Relaxed surfaces of ZrV17B36 (P6/mmm)

Miller indices refer to the conventional cell with roughly a = 5.2 Å, c = 18.3 Å. A slab's termination, or an adsorbate's site, needn't be the most stable one. Unless it was free, the lattice is the bulk crystal's, which may come from another functional.

A (0001) slab (36 B, 17 V and 1 Zr atoms), relaxed in r2SCAN with the first 27 atoms held:
54
Lattice="5.1901 0 0 -2.595 4.4947 0 0 0 31.6732" pbc="T T F"
V 0 0 12.013
V 2.595 1.498 12.012
V 0 2.996 12.012
B 1.73 0 13.517
B 3.46 0 13.517
B -0.865 1.499 13.517
B 0.865 1.499 13.517
B -1.73 2.996 13.517
B 1.73 2.996 13.517
V 0 0 15.022
V 2.595 1.498 15.022
V 0 2.996 15.022
B 1.73 0 16.527
B 3.46 0 16.527
B -0.865 1.499 16.527
B 0.865 1.499 16.527
B -1.73 2.996 16.527
B 1.73 2.996 16.527
V 0 0 18.031
V 2.595 1.498 18.032
V 0 2.996 18.032
B 1.729 0 19.533
B 3.461 0 19.533
B -0.865 1.498 19.533
B 0.865 1.498 19.533
B -1.73 2.997 19.533
B 1.73 2.997 19.533
B 1.73 0 7.495
B 3.46 0 7.495
B -0.865 1.498 7.495
B 0.865 1.498 7.495
B -1.73 2.997 7.495
B 1.73 2.997 7.495
V 0 0 9.031
V 2.595 1.498 9.032
V 0 2.996 9.032
B 1.73 0 10.494
B 3.46 0 10.494
B -0.865 1.498 10.494
B 0.865 1.498 10.494
B -1.73 2.997 10.494
B 1.73 2.997 10.494
V 0 0 21.024
V 2.595 1.498 21.003
V 0 2.996 21.003
B 1.731 0 22.567
B 3.459 0 22.567
B -0.865 1.499 22.567
B 0.865 1.499 22.567
B -1.73 2.996 22.567
B 1.73 2.996 22.567
V 2.595 1.498 23.89
V 0 2.996 23.89
Zr 0 0 24.338

A (10-13) slab (108 B, 51 V and 3 Zr atoms), relaxed in r2SCAN with the first 63 atoms held:
162
Lattice="5.1901 0 0 2.595 22.7334 0 0 0 25.6295" pbc="T T F"
B 1.73 9.222 10.804
B 3.46 9.222 10.804
B 0.865 1.713 10.854
B 4.325 1.713 10.854
B 4.317 16.944 10.892
B 6.063 16.944 10.892
V 2.595 7.124 11.119
Zr 5.19 14.735 11.143
V 2.595 22.347 11.168
B 1.73 5.024 11.433
B 3.46 5.024 11.433
B 4.317 12.526 11.395
B 6.063 12.526 11.395
B 3.46 20.249 11.483
B 6.92 20.249 11.483
V 2.595 2.924 11.747
V 5.19 10.421 11.686
V 2.595 18.161 11.807
B 4.324 8.334 12.01
B 6.056 8.334 12.01
B 1.73 0.824 12.06
B 3.46 0.824 12.06
B 3.443 16.047 12.11
B 6.937 16.047 12.11
V 5.19 6.237 12.326
V 2.595 13.847 12.35
V 5.19 21.457 12.373
B 0.865 4.136 12.639
B 4.325 4.136 12.639
B 1.722 11.655 12.578
B 3.468 11.655 12.578
B 4.325 19.359 12.69
B 6.055 19.359 12.69
V 2.595 9.543 12.901
V 5.19 2.036 12.953
V 5.19 17.262 13.005
B 1.73 7.445 13.216
B 3.46 7.445 13.216
B 4.317 15.15 13.328
B 6.063 15.15 13.328
B 3.46 22.669 13.267
B 6.92 22.669 13.267
V 2.595 5.348 13.532
V 5.19 12.958 13.556
V 2.595 20.568 13.58
B 1.73 3.247 13.845
B 3.46 3.247 13.845
B 4.342 10.758 13.796
B 6.039 10.758 13.796
B 3.461 18.471 13.896
B 6.919 18.471 13.896
V 5.19 8.643 14.099
V 2.595 1.147 14.159
V 2.595 16.384 14.219
B 0.865 6.556 14.423
B 4.325 6.556 14.423
B 1.722 14.278 14.511
B 3.468 14.278 14.511
B 4.325 21.78 14.472
B 6.055 21.78 14.472
V 5.19 4.458 14.737
Zr 2.595 12.069 14.762
V 5.19 19.681 14.787
Zr 2.595 17.428 7.448
V 5.19 9.675 7.707
V 2.595 2.161 7.76
B 4.358 7.72 7.846
B 6.022 7.72 7.846
B 1.763 0.205 7.898
B 3.427 0.205 7.898
B 1.758 15.292 7.859
B 3.432 15.292 7.859
V 5.19 5.568 8.31
B 1.736 10.99 8.33
B 3.454 10.99 8.33
V 2.595 13.112 8.264
B 0.86 3.466 8.382
B 4.33 3.466 8.382
V 5.19 20.81 8.365
B 4.346 18.722 8.456
B 6.034 18.722 8.456
V 5.19 1.354 8.825
V 2.595 8.867 8.772
B 4.326 14.285 8.846
B 6.054 14.285 8.846
V 5.19 16.509 8.829
B 1.738 6.736 8.882
B 3.452 6.736 8.882
B 3.451 21.961 8.937
B 6.929 21.961 8.937
V 5.19 12.213 9.326
V 2.595 4.685 9.373
V 2.595 19.911 9.431
B 4.317 10.128 9.6
B 6.063 10.128 9.6
B 1.721 2.615 9.656
B 3.469 2.615 9.656
B 3.464 17.809 9.658
B 6.916 17.809 9.658
V 2.595 0.509 10.021
V 5.19 8.014 9.971
V 2.595 15.663 9.988
B 0.876 5.919 10.227
B 4.314 5.919 10.227
B 1.741 13.434 10.187
B 3.449 13.434 10.187
B 4.314 21.147 10.28
B 6.066 21.147 10.28
V 5.19 3.821 10.544
V 2.595 11.322 10.485
V 5.19 19.047 10.58
B 0.871 2.369 15.08
B 4.319 2.369 15.08
B 1.713 9.859 15.05
B 3.477 9.859 15.05
B 4.319 17.588 15.135
B 6.061 17.588 15.135
V 5.19 0.261 15.305
V 2.595 7.764 15.265
V 5.19 15.487 15.359
B 1.717 5.674 15.621
B 3.473 5.674 15.621
B 4.335 13.372 15.709
B 6.045 13.372 15.709
B 3.472 20.893 15.668
B 6.908 20.893 15.668
V 2.595 3.576 15.888
V 5.19 11.144 15.901
V 2.595 18.79 15.942
B 1.741 1.512 16.389
B 3.45 1.512 16.389
B 4.338 9.033 16.362
B 6.042 9.033 16.362
B 3.45 16.717 16.448
B 6.93 16.717 16.448
V 5.19 6.938 16.469
V 5.19 22.161 16.517
V 2.595 14.626 16.564
B 0.851 4.881 16.996
B 4.34 4.881 16.996
B 4.339 20.097 17.044
B 6.041 20.097 17.044
V 5.19 2.734 17.065
V 2.595 10.266 17.061
B 1.735 12.514 17.073
B 3.455 12.514 17.073
V 5.19 17.942 17.121
B 0.829 0.57 17.445
B 4.361 0.57 17.445
B 1.766 8.083 17.409
B 3.424 8.083 17.409
V 2.595 6.044 17.528
B 4.361 15.759 17.496
B 6.019 15.759 17.496
V 5.19 13.704 17.62
V 2.595 21.264 17.573
B 1.797 3.936 17.963
B 3.393 3.936 17.963
B 4.398 11.54 17.999
B 5.982 11.54 17.999
B 3.393 19.159 18.017
B 6.988 19.159 18.017

A (10-12) slab (108 B, 51 V and 3 Zr atoms), relaxed in r2SCAN with the first 60 atoms held:
162
Lattice="5.1901 0 0 0 20.3911 0 0 0 27.16" pbc="T T F"
V 2.595 8.933 11.534
V 0 12.278 11.508
V 2.595 2.21 11.57
V 0 5.572 11.553
V 2.595 15.768 11.553
V 0 19.244 11.591
B 0.865 3.561 12.234
B 4.325 3.561 12.234
B 1.73 6.922 12.216
B 3.46 6.922 12.216
B 0.866 10.282 12.197
B 4.324 10.282 12.197
B 1.722 13.651 12.166
B 3.468 13.651 12.166
B 1.729 0.202 12.254
B 3.461 0.202 12.254
B 0.873 17.224 12.284
B 4.317 17.224 12.284
V 0 1.55 12.916
V 2.595 4.911 12.898
V 0 8.274 12.88
V 2.595 11.63 12.859
V 0 15.107 12.898
V 2.595 18.596 12.942
B 1.73 9.621 13.541
B 3.46 9.621 13.541
B 0.848 12.984 13.524
B 4.342 12.984 13.524
B 1.73 2.9 13.579
B 3.46 2.9 13.579
B 0.865 6.262 13.561
B 4.325 6.262 13.561
B 1.722 16.576 13.603
B 3.468 16.576 13.603
B 0.865 19.933 13.598
B 4.325 19.933 13.598
V 0 4.251 14.242
V 2.595 7.613 14.225
V 0 10.957 14.198
Zr 2.595 14.447 14.242
V 2.595 0.889 14.26
V 0 17.936 14.287
B 0.865 2.24 14.924
B 4.325 2.24 14.924
B 1.73 5.602 14.906
B 3.46 5.602 14.906
B 0.865 8.96 14.887
B 4.325 8.96 14.887
B 1.722 12.317 14.882
B 3.468 12.317 14.882
B 1.73 19.272 14.944
B 3.46 19.272 14.944
B 0.848 15.909 14.961
B 4.342 15.909 14.961
V 2.595 10.297 15.542
V 0 0.228 15.605
V 2.595 3.59 15.587
V 0 6.952 15.569
V 0 13.786 15.587
V 2.595 17.263 15.626
V 0 10.879 7.74
V 0 4.155 7.782
V 0 17.754 7.772
B 1.741 12.167 8.131
B 3.449 12.167 8.131
B 0.841 15.744 8.104
B 4.349 15.744 8.104
B 0.83 2.218 8.239
B 4.36 2.218 8.239
B 1.742 5.446 8.181
B 3.448 5.446 8.181
B 0.83 8.937 8.207
B 4.36 8.937 8.207
B 1.747 19.101 8.183
B 3.443 19.101 8.183
V 2.595 3.483 8.95
V 0 6.869 8.94
V 2.595 10.205 8.91
V 0 13.603 8.888
V 2.595 17.081 8.899
V 0 0.143 8.957
B 1.748 14.943 9.343
B 3.442 14.943 9.343
B 1.736 1.462 9.448
B 3.454 1.462 9.448
B 1.735 8.188 9.421
B 3.455 8.188 9.421
B 0.873 11.606 9.528
B 4.317 11.606 9.528
B 0.874 4.879 9.574
B 4.316 4.879 9.574
B 0.888 18.561 9.574
B 4.302 18.561 9.574
V 2.595 12.956 10.119
V 2.595 6.222 10.192
Zr 0 16.424 10.247
V 2.595 19.897 10.21
V 0 2.872 10.29
V 0 9.595 10.252
B 0.887 14.299 10.812
B 4.303 14.299 10.812
B 0.873 0.858 10.881
B 4.318 0.858 10.881
B 1.734 4.198 10.897
B 3.456 4.198 10.897
B 0.873 7.583 10.853
B 4.317 7.583 10.853
B 1.734 10.926 10.857
B 3.456 10.926 10.857
B 1.748 17.876 10.929
B 3.442 17.876 10.929
B 1.734 8.307 16.217
B 3.456 8.307 16.217
B 1.734 1.603 16.256
B 3.456 1.603 16.256
B 0.873 4.931 16.262
B 4.317 4.931 16.262
B 0.872 11.696 16.275
B 4.318 11.696 16.275
B 1.725 15.258 16.314
B 3.466 15.258 16.314
B 0.872 18.618 16.301
B 4.318 18.618 16.301
V 0 9.633 16.832
V 0 2.929 16.866
V 2.595 6.277 16.916
V 0 16.615 16.912
V 2.595 13.133 16.986
V 2.595 19.979 16.958
B 0.874 7.611 17.537
B 4.316 7.611 17.537
B 0.875 0.928 17.581
B 4.315 0.928 17.581
B 0.874 14.58 17.62
B 4.316 14.58 17.62
B 1.736 4.326 17.694
B 3.454 4.326 17.694
B 1.74 11.009 17.668
B 3.45 11.009 17.668
B 1.737 18.032 17.729
B 3.453 18.032 17.729
V 2.595 2.316 18.203
V 0 5.63 18.171
V 2.595 8.97 18.163
V 2.595 16.031 18.242
V 0 19.339 18.213
Zr 0 12.479 18.5
B 0.83 3.583 18.913
B 4.36 3.583 18.913
B 1.741 7.013 18.921
B 3.449 7.013 18.921
B 0.842 10.171 18.863
B 4.348 10.171 18.863
B 0.83 17.304 18.948
B 4.36 17.304 18.948
B 1.742 0.353 18.973
B 3.448 0.353 18.973
B 1.762 14.14 19.056
B 3.428 14.14 19.056
V 0 8.28 19.343
V 0 1.646 19.373
V 0 15.381 19.402

A (10-10) slab (108 B, 51 V and 3 Zr atoms), relaxed in r2SCAN with the first 54 atoms held:
162
Lattice="5.1901 0 0 0 18.3026 0 0 0 26.9866" pbc="T T F"
Zr 2.595 0 11.995
B 0.848 1.629 11.995
B 4.342 1.629 11.995
V 2.595 3.138 11.995
B 0.866 4.64 11.995
B 4.324 4.64 11.995
V 2.595 6.143 11.995
B 0.865 7.647 11.995
B 4.325 7.647 11.995
V 2.595 9.151 11.995
B 0.865 10.656 11.995
B 4.325 10.656 11.995
V 2.595 12.16 11.995
B 0.866 13.662 11.995
B 4.324 13.662 11.995
V 2.595 15.165 11.995
B 0.848 16.673 11.995
B 4.342 16.673 11.995
V 0 0 13.493
B 1.722 1.629 13.507
B 3.468 1.629 13.507
V 0 3.152 13.493
B 1.73 4.64 13.492
B 3.46 4.64 13.492
V 0 6.141 13.493
B 1.73 7.647 13.493
B 3.46 7.647 13.493
V 0 9.151 13.493
B 1.73 10.656 13.493
B 3.46 10.656 13.493
V 0 12.162 13.493
B 1.73 13.662 13.492
B 3.46 13.662 13.492
V 0 15.151 13.493
B 1.722 16.673 13.507
B 3.468 16.673 13.507
V 2.595 0 14.991
B 0.873 1.629 14.977
B 4.317 1.629 14.977
V 2.595 3.152 14.991
B 0.865 4.64 14.992
B 4.325 4.64 14.992
V 2.595 6.141 14.991
B 0.865 7.647 14.991
B 4.325 7.647 14.991
V 2.595 9.151 14.991
B 0.865 10.656 14.991
B 4.325 10.656 14.991
V 2.595 12.162 14.991
B 0.865 13.662 14.992
B 4.325 13.662 14.992
V 2.595 15.151 14.991
B 0.873 16.673 14.977
B 4.317 16.673 14.977
Zr 0 0 7.291
B 1.768 1.717 7.487
B 3.422 1.717 7.487
B 1.751 4.643 7.497
B 3.439 4.643 7.497
B 1.752 7.643 7.499
B 3.438 7.643 7.499
B 1.752 10.66 7.499
B 3.438 10.66 7.499
B 1.751 13.659 7.497
B 3.439 13.659 7.497
B 1.768 16.586 7.487
B 3.422 16.586 7.487
V 0 3.149 7.659
V 0 6.143 7.652
V 0 9.151 7.652
V 0 12.16 7.652
V 0 15.154 7.659
V 2.595 0 8.982
B 0.87 1.583 8.962
B 4.32 1.583 8.962
V 2.595 3.136 9.026
B 0.874 4.64 8.999
B 4.316 4.64 8.999
V 2.595 6.144 9.036
B 0.873 7.648 8.996
B 4.317 7.648 8.996
V 2.595 9.151 9.033
B 0.873 10.655 8.996
B 4.317 10.655 8.996
V 2.595 12.159 9.036
B 0.874 13.663 8.999
B 4.316 13.663 8.999
V 2.595 15.167 9.026
B 0.87 16.72 8.962
B 4.32 16.72 8.962
V 0 0 10.458
B 1.716 1.608 10.466
B 3.475 1.608 10.466
V 0 3.135 10.501
B 1.729 4.637 10.507
B 3.461 4.637 10.507
V 0 6.145 10.51
B 1.728 7.647 10.506
B 3.462 7.647 10.506
V 0 9.151 10.508
B 1.728 10.656 10.506
B 3.462 10.656 10.506
V 0 12.158 10.51
B 1.729 13.665 10.507
B 3.461 13.665 10.507
V 0 15.168 10.501
B 1.716 16.694 10.466
B 3.475 16.694 10.466
Zr 0 0 16.479
B 1.745 1.627 16.493
B 3.445 1.627 16.493
V 0 3.121 16.487
B 1.728 4.631 16.489
B 3.462 4.631 16.489
V 0 6.135 16.484
B 1.729 7.644 16.482
B 3.462 7.644 16.482
V 0 9.151 16.477
B 1.729 10.659 16.482
B 3.462 10.659 16.482
V 0 12.168 16.484
B 1.728 13.671 16.489
B 3.462 13.671 16.489
V 0 15.182 16.487
B 1.745 16.675 16.493
B 3.445 16.675 16.493
V 2.595 0 18.008
B 0.884 1.604 18.034
B 4.307 1.604 18.034
V 2.595 3.122 17.993
B 0.871 4.624 18.003
B 4.319 4.624 18.003
V 2.595 6.137 17.96
B 0.873 7.643 17.993
B 4.317 7.643 17.993
V 2.595 9.151 17.953
B 0.873 10.659 17.993
B 4.317 10.659 17.993
V 2.595 12.166 17.96
B 0.871 13.679 18.003
B 4.319 13.679 18.003
V 2.595 15.181 17.993
B 0.884 16.699 18.034
B 4.307 16.699 18.034
V 0 6.14 19.339
V 0 9.151 19.334
V 0 12.163 19.339
V 0 0 19.354
V 0 3.113 19.361
V 0 15.19 19.361
B 1.756 1.575 19.515
B 3.434 1.575 19.515
B 1.75 4.637 19.498
B 3.44 4.637 19.498
B 1.752 7.648 19.491
B 3.438 7.648 19.491
B 1.752 10.654 19.491
B 3.438 10.654 19.491
B 1.75 13.666 19.498
B 3.44 13.666 19.498
B 1.756 16.728 19.515
B 3.434 16.728 19.515
